Relaxed structures from a DFT study of Ge on Si's site at the I3 (T2) stacking fault on (0001) in Si (P63/mmc)

They can include metastable forms, forms that only their symmetry keeps from distorting, and reference structures, such as a clean host or a free molecule. Many lattices were held, and may come from another functional. Learned potentials proposed many of the starting structures, and made any amorphous part.

A periodic cell with the fault and a point defect at one site (1 Ge and 239 Si atoms), relaxed in r2SCAN:
240
Lattice="11.487 -6.632 0 0 13.264 0 0 0 31.6319" pbc="T T T"
Si 5.744 -3.317 0.022
Si 9.572 -3.316 0.022
Si 0.001 0 0.022
Si 3.83 -0.006 0.018
Si 7.658 0 0.022
Si 1.91 3.318 0.017
Si 5.748 3.318 0.017
Si 9.574 3.316 0.022
Si 0 6.633 0.022
Si 3.829 6.631 0.022
Si 7.658 6.632 0.022
Si 1.915 9.947 0.022
Si 9.566 -3.314 2.391
Si 0.001 0 2.391
Si 3.829 -0.033 2.382
Si 7.657 0.001 2.391
Si 11.483 0.004 2.391
Si 1.885 3.333 2.382
Si 5.772 3.333 2.381
Si 9.578 3.318 2.391
Si 3.829 6.631 2.391
Si 7.662 6.636 2.391
Si 1.913 9.942 2.391
Si 5.745 9.942 2.391
Si 7.658 -4.422 3.192
Si 11.478 -4.421 3.191
Si 5.748 -1.113 3.19
Si 9.571 -1.104 3.191
Ge 3.829 2.212 3.194
Si 7.667 2.212 3.191
Si 1.91 5.534 3.19
Si 5.749 5.534 3.191
Si 9.574 5.528 3.191
Si 0 8.843 3.192
Si 3.829 8.841 3.191
Si 1.911 12.15 3.191
Si 7.658 -4.421 5.561
Si 1.915 -1.105 5.56
Si 5.743 -1.105 5.56
Si 9.573 -1.105 5.56
Si 0 2.211 5.56
Si 3.829 2.21 5.597
Si 7.658 2.211 5.56
Si 1.914 5.526 5.56
Si 5.743 5.526 5.561
Si 9.573 5.527 5.56
Si 0 8.843 5.561
Si 3.829 8.843 5.56
Si 5.743 -3.316 6.36
Si 9.572 -3.316 6.36
Si 0 0 6.36
Si 3.829 -0.005 6.368
Si 7.658 0 6.359
Si 1.91 3.318 6.367
Si 5.747 3.318 6.367
Si 9.572 3.316 6.36
Si 0 6.633 6.36
Si 3.828 6.632 6.359
Si 7.657 6.632 6.36
Si 1.915 9.948 6.36
Si 5.744 -3.316 8.729
Si 9.572 -3.316 8.729
Si 0 0 8.729
Si 3.829 -0.003 8.734
Si 7.658 0 8.728
Si 1.912 3.317 8.734
Si 5.746 3.317 8.734
Si 9.573 3.316 8.729
Si 0 6.632 8.729
Si 3.829 6.631 8.729
Si 7.658 6.632 8.729
Si 1.915 9.948 8.729
Si 7.658 -4.422 9.528
Si 11.485 -4.422 9.53
Si 5.745 -1.106 9.53
Si 9.573 -1.105 9.528
Si 3.829 2.211 9.528
Si 7.66 2.21 9.53
Si 1.914 5.528 9.53
Si 5.744 5.528 9.53
Si 9.573 5.527 9.528
Si 0.001 8.843 9.528
Si 3.829 8.842 9.528
Si 1.914 12.158 9.53
Si 7.658 -4.422 11.898
Si 1.914 -1.106 11.9
Si 5.744 -1.106 11.9
Si 9.573 -1.106 11.898
Si 0 2.21 11.9
Si 3.829 2.211 11.899
Si 7.659 2.21 11.9
Si 1.915 5.528 11.9
Si 5.744 5.527 11.9
Si 9.573 5.526 11.898
Si 0 8.843 11.898
Si 3.83 8.843 11.898
Si 5.744 -3.317 12.693
Si 9.572 -3.316 12.693
Si 0 -0.001 12.694
Si 3.829 0 12.693
Si 7.658 0 12.694
Si 1.914 3.316 12.693
Si 5.744 3.316 12.693
Si 9.573 3.316 12.693
Si 0 6.632 12.693
Si 3.829 6.632 12.694
Si 7.658 6.632 12.693
Si 1.915 9.947 12.693
Si 5.744 -3.316 15.044
Si 9.573 -3.316 15.044
Si 0 0 15.044
Si 3.83 0 15.044
Si 7.659 0 15.045
Si 1.915 3.316 15.044
Si 5.744 3.316 15.044
Si 9.573 3.316 15.044
Si 0 6.632 15.044
Si 3.83 6.632 15.044
Si 7.659 6.632 15.044
Si 1.915 9.948 15.044
Si 9.573 -5.527 15.838
Si 3.829 -2.211 15.838
Si 7.658 -2.211 15.838
Si 1.915 1.105 15.837
Si 5.744 1.105 15.838
Si 9.573 1.105 15.838
Si 0 4.421 15.838
Si 3.829 4.421 15.838
Si 7.658 4.421 15.838
Si 1.915 7.737 15.838
Si 5.744 7.737 15.838
Si 0.001 11.053 15.838
Si 9.573 -5.527 18.21
Si 3.829 -2.211 18.21
Si 7.658 -2.211 18.21
Si 1.915 1.105 18.209
Si 5.744 1.106 18.21
Si 9.573 1.105 18.21
Si 0 4.421 18.21
Si 3.829 4.421 18.21
Si 7.658 4.421 18.21
Si 1.915 7.737 18.21
Si 5.744 7.737 18.21
Si 0 11.053 18.21
Si 5.744 -3.316 19.004
Si 9.573 -3.316 19.004
Si 0.001 0 19.004
Si 3.83 0 19.003
Si 7.658 0 19.004
Si 1.915 3.316 19.004
Si 5.744 3.316 19.004
Si 9.573 3.316 19.004
Si 0.001 6.632 19.004
Si 3.83 6.632 19.004
Si 7.659 6.632 19.004
Si 1.915 9.948 19.004
Si 5.743 -3.316 21.355
Si 9.573 -3.316 21.355
Si 0 0 21.354
Si 3.829 0 21.354
Si 7.658 0 21.355
Si 1.915 3.316 21.354
Si 5.744 3.316 21.354
Si 9.572 3.316 21.354
Si 0 6.632 21.354
Si 3.829 6.632 21.355
Si 7.658 6.632 21.354
Si 1.915 9.948 21.354
Si 7.658 -4.421 22.149
Si 1.915 -1.105 22.149
Si 5.743 -1.105 22.149
Si 9.573 -1.105 22.148
Si 0 2.211 22.149
Si 3.829 2.211 22.149
Si 7.658 2.211 22.149
Si 1.915 5.526 22.149
Si 5.744 5.526 22.149
Si 9.573 5.527 22.148
Si 0 8.843 22.148
Si 3.829 8.843 22.148
Si 7.658 -4.421 24.519
Si 1.915 -1.105 24.519
Si 5.744 -1.105 24.519
Si 9.573 -1.105 24.519
Si 0.001 2.211 24.519
Si 3.829 2.211 24.519
Si 7.658 2.211 24.519
Si 1.915 5.526 24.519
Si 5.744 5.526 24.519
Si 9.573 5.527 24.518
Si 0 8.843 24.518
Si 3.829 8.843 24.518
Si 5.744 -3.316 25.317
Si 9.573 -3.316 25.317
Si 0 0 25.317
Si 3.829 0 25.318
Si 7.658 0 25.317
Si 1.915 3.316 25.319
Si 5.743 3.316 25.319
Si 9.573 3.316 25.317
Si 0 6.632 25.317
Si 3.829 6.632 25.317
Si 7.658 6.632 25.317
Si 1.915 9.948 25.317
Si 5.744 -3.317 27.685
Si 9.572 -3.316 27.686
Si 0 -0.001 27.685
Si 3.829 0 27.687
Si 7.659 0 27.685
Si 1.915 3.315 27.688
Si 5.743 3.315 27.687
Si 9.573 3.316 27.686
Si 0 6.632 27.685
Si 3.829 6.632 27.685
Si 7.658 6.632 27.686
Si 1.915 9.947 27.685
Si 7.658 -4.421 28.485
Si 1.914 -1.106 28.484
Si 5.745 -1.106 28.484
Si 9.573 -1.105 28.485
Si 0 2.21 28.484
Si 3.83 2.21 28.49
Si 7.66 2.21 28.484
Si 1.915 5.527 28.484
Si 5.744 5.527 28.484
Si 9.573 5.527 28.485
Si 0 8.843 28.485
Si 3.829 8.843 28.485
Si 7.659 -4.422 30.854
Si 11.485 -4.422 30.852
Si 5.746 -1.108 30.852
Si 9.573 -1.105 30.855
Si 3.829 2.21 30.861
Si 7.661 2.21 30.852
Si 1.914 5.529 30.852
Si 5.744 5.528 30.852
Si 9.573 5.527 30.855
Si 0.001 8.843 30.854
Si 3.829 8.842 30.855
Si 1.914 12.157 30.852

A periodic cell with the fault and a point defect at one site (1 Ge and 239 Si atoms), relaxed in r2SCAN:
240
Lattice="11.487 -6.632 0 0 13.264 0 0 0 31.6319" pbc="T T T"
Si 5.745 -3.317 0.023
Si 9.569 -3.308 0.023
Ge 0 0.001 0.027
Si 3.838 -0.002 0.023
Si 7.658 0 0.024
Si 1.918 3.324 0.023
Si 5.742 3.315 0.023
Si 9.567 3.309 0.022
Si 0 6.634 0.023
Si 3.829 6.632 0.024
Si 7.649 6.631 0.022
Si 1.92 9.941 0.023
Si 5.743 -3.316 2.392
Si 9.572 -3.316 2.392
Si 0 0 2.429
Si 3.829 0 2.392
Si 7.658 0.001 2.392
Si 1.914 3.316 2.392
Si 5.743 3.316 2.392
Si 9.573 3.317 2.392
Si 0 6.632 2.392
Si 3.829 6.632 2.393
Si 7.658 6.632 2.392
Si 1.915 9.948 2.392
Si 7.658 -4.421 3.191
Si 1.919 -1.108 3.199
Si 5.744 -1.105 3.192
Si 9.572 -1.105 3.192
Si 0 2.216 3.199
Si 3.829 2.211 3.191
Si 7.658 2.212 3.192
Si 1.914 5.527 3.192
Si 5.744 5.527 3.192
Si 9.568 5.525 3.2
Si 0 8.843 3.192
Si 3.829 8.843 3.192
Si 7.659 -4.421 5.561
Si 1.917 -1.106 5.566
Si 5.744 -1.106 5.561
Si 9.573 -1.104 5.561
Si 0 2.214 5.566
Si 3.829 2.211 5.561
Si 7.658 2.211 5.561
Si 1.914 5.527 5.561
Si 5.743 5.527 5.561
Si 9.571 5.526 5.567
Si 0 8.844 5.561
Si 3.829 8.843 5.561
Si 5.744 -3.316 6.36
Si 9.571 -3.315 6.362
Si 0.001 0 6.361
Si 3.831 0 6.363
Si 7.658 0 6.36
Si 1.916 3.317 6.362
Si 5.743 3.316 6.36
Si 9.572 3.315 6.362
Si 0 6.633 6.36
Si 3.829 6.632 6.36
Si 7.656 6.632 6.362
Si 1.915 9.947 6.362
Si 5.743 -3.316 8.729
Si 9.572 -3.315 8.73
Si 0 0 8.729
Si 3.83 0 8.731
Si 7.658 0 8.729
Si 1.915 3.317 8.73
Si 5.744 3.316 8.729
Si 9.572 3.315 8.73
Si 0 6.632 8.729
Si 3.829 6.632 8.729
Si 7.658 6.632 8.73
Si 1.915 9.948 8.731
Si 7.658 -4.421 9.528
Si 1.915 -1.105 9.528
Si 5.744 -1.105 9.528
Si 9.573 -1.105 9.528
Si 0.001 2.211 9.528
Si 3.83 2.211 9.529
Si 7.658 2.211 9.528
Si 1.915 5.527 9.528
Si 5.744 5.527 9.528
Si 9.573 5.527 9.528
Si 0 8.842 9.529
Si 3.83 8.843 9.529
Si 7.658 -4.421 11.899
Si 1.915 -1.105 11.899
Si 5.744 -1.105 11.899
Si 9.573 -1.105 11.899
Si 0 2.211 11.898
Si 3.829 2.211 11.899
Si 7.658 2.211 11.899
Si 1.915 5.527 11.899
Si 5.743 5.527 11.899
Si 9.573 5.527 11.898
Si 0 8.843 11.899
Si 3.83 8.843 11.899
Si 5.744 -3.316 12.693
Si 9.573 -3.316 12.692
Si 0 0 12.692
Si 3.829 0 12.693
Si 7.658 0 12.693
Si 1.914 3.316 12.693
Si 5.744 3.316 12.693
Si 9.572 3.316 12.692
Si 0 6.632 12.693
Si 3.829 6.632 12.693
Si 7.658 6.632 12.692
Si 1.915 9.948 12.693
Si 5.744 -3.316 15.044
Si 9.573 -3.316 15.043
Si 0.001 0 15.043
Si 3.83 0 15.044
Si 7.659 0 15.044
Si 1.915 3.316 15.043
Si 5.744 3.316 15.044
Si 9.573 3.316 15.043
Si 0.001 6.632 15.044
Si 3.83 6.632 15.044
Si 7.658 6.632 15.043
Si 1.915 9.948 15.044
Si 9.573 -5.526 15.837
Si 3.829 -2.21 15.837
Si 7.659 -2.21 15.837
Si 1.915 1.105 15.837
Si 5.744 1.105 15.837
Si 9.573 1.106 15.837
Si 0 4.422 15.837
Si 3.829 4.421 15.837
Si 7.658 4.422 15.837
Si 1.915 7.738 15.837
Si 5.744 7.737 15.837
Si 0 11.054 15.837
Si 9.573 -5.527 18.209
Si 3.829 -2.21 18.209
Si 7.659 -2.211 18.209
Si 1.915 1.106 18.209
Si 5.744 1.106 18.209
Si 9.573 1.106 18.209
Si 0 4.421 18.209
Si 3.829 4.422 18.209
Si 7.658 4.422 18.209
Si 1.915 7.738 18.209
Si 5.744 7.738 18.209
Si 0 11.054 18.209
Si 5.744 -3.316 19.003
Si 9.573 -3.316 19.003
Si 0 0 19.003
Si 3.829 0 19.003
Si 7.659 0 19.003
Si 1.915 3.316 19.003
Si 5.744 3.316 19.003
Si 9.573 3.316 19.003
Si 0.001 6.632 19.002
Si 3.83 6.632 19.003
Si 7.659 6.632 19.003
Si 1.915 9.949 19.003
Si 5.744 -3.316 21.353
Si 9.573 -3.316 21.354
Si 0 0 21.354
Si 3.829 0 21.354
Si 7.658 0 21.353
Si 1.914 3.316 21.354
Si 5.744 3.316 21.353
Si 9.573 3.316 21.354
Si 0 6.632 21.353
Si 3.829 6.632 21.353
Si 7.658 6.632 21.354
Si 1.915 9.948 21.354
Si 7.658 -4.421 22.147
Si 1.914 -1.105 22.149
Si 5.744 -1.105 22.147
Si 9.573 -1.105 22.147
Si 0 2.21 22.149
Si 3.83 2.211 22.147
Si 7.658 2.211 22.147
Si 1.915 5.527 22.148
Si 5.744 5.527 22.147
Si 9.573 5.527 22.149
Si 0 8.842 22.147
Si 3.83 8.843 22.148
Si 7.658 -4.421 24.517
Si 1.915 -1.105 24.519
Si 5.744 -1.106 24.518
Si 9.573 -1.104 24.518
Si 0 2.211 24.52
Si 3.83 2.211 24.517
Si 7.658 2.211 24.517
Si 1.915 5.527 24.518
Si 5.744 5.526 24.518
Si 9.573 5.527 24.52
Si 0.001 8.842 24.517
Si 3.83 8.842 24.518
Si 5.744 -3.316 25.317
Si 9.572 -3.315 25.316
Si 0 0 25.321
Si 3.83 0 25.315
Si 7.658 0 25.317
Si 1.915 3.317 25.316
Si 5.744 3.316 25.317
Si 9.573 3.315 25.316
Si 0 6.632 25.317
Si 3.829 6.632 25.317
Si 7.657 6.632 25.316
Si 1.915 9.947 25.315
Si 5.744 -3.317 27.686
Si 9.571 -3.314 27.683
Si 0 0 27.691
Si 3.832 0 27.683
Si 7.658 0 27.685
Si 1.916 3.317 27.683
Si 5.743 3.315 27.686
Si 9.572 3.314 27.683
Si 0 6.632 27.686
Si 3.829 6.632 27.685
Si 7.656 6.632 27.683
Si 1.916 9.946 27.683
Si 7.659 -4.422 28.485
Si 1.919 -1.108 28.48
Si 5.745 -1.106 28.485
Si 9.572 -1.104 28.485
Si 0 2.215 28.48
Si 3.829 2.21 28.485
Si 7.658 2.21 28.485
Si 1.915 5.528 28.485
Si 5.743 5.526 28.485
Si 9.569 5.524 28.481
Si 0 8.843 28.485
Si 3.83 8.842 28.485
Si 1.943 -1.122 30.845
Si 0 2.244 30.844
Si 9.544 5.51 30.845
Si 7.659 -4.422 30.854
Si 5.749 -1.107 30.855
Si 9.571 -1.1 30.855
Si 3.828 2.21 30.855
Si 7.654 2.207 30.854
Si 1.916 5.533 30.854
Si 5.738 5.525 30.854
Si 0 8.844 30.854
Si 3.833 8.839 30.855
